Relaxed structures: Fm-3m NdS(100) on Im-3m V(100)

1 cell of NdS(100) on 2 of V(100), with [01-1] along [01-1]; the film is strained by +3.9% and +3.9% in the plane and −1.0% along its normal. The learned potential PET-MAD placed the film on the substrate, for up to three pairs of terminations. DFT then relaxed up to 6 Å on each side of the interface, with the rest of the substrate held and the rest of the film rigid, and the same atoms of each slab alone.

The interface (5 Nd, 5 S and 16 V atoms), relaxed in r2SCAN+rVV10:
26
Lattice="2.9789 2.9789 0 -2.9789 2.9789 0 0 0 38.4" pbc="T T F"
V -1.492 4.461 7.099
V 1.487 4.461 7.099
V -0.001 2.973 8.435
V -0.001 5.952 8.435
V -1.49 4.466 9.934
V 1.489 4.466 9.934
V 0 2.977 11.459
V 0 5.956 11.459
V -1.488 1.492 12.909
V 1.491 1.496 12.909
V 0.005 0.011 14.408
V 0 2.99 14.408
V -1.487 1.527 15.912
V -1.487 4.459 15.913
V 0.267 2.997 17.312
V 2.717 2.996 17.312
S 1.492 3.001 19.48
Nd -1.487 3.002 19.589
S -1.486 3.005 22.414
Nd 1.493 3.005 22.378
Nd -1.486 3.006 25.229
S 1.493 3.006 25.229
S -1.485 3.011 28.134
Nd 1.497 3.013 28.158
Nd -1.486 3.01 30.925
S 1.494 3.01 31.169

The strained slab of Fm-3m NdS(100) alone (5 Nd and 5 S atoms), relaxed in r2SCAN+rVV10:
10
Lattice="2.9789 2.9789 0 -2.9789 2.9789 0 0 0 25.6" pbc="T T F"
S 1.491 3.016 7.003
Nd -1.488 3.016 7.302
Nd 1.492 3.015 9.936
S -1.487 3.015 10.001
Nd -1.486 3.013 12.8
S 1.493 3.013 12.8
S -1.486 3.017 15.705
Nd 1.497 3.019 15.729
Nd -1.487 3.016 18.496
S 1.493 3.016 18.74
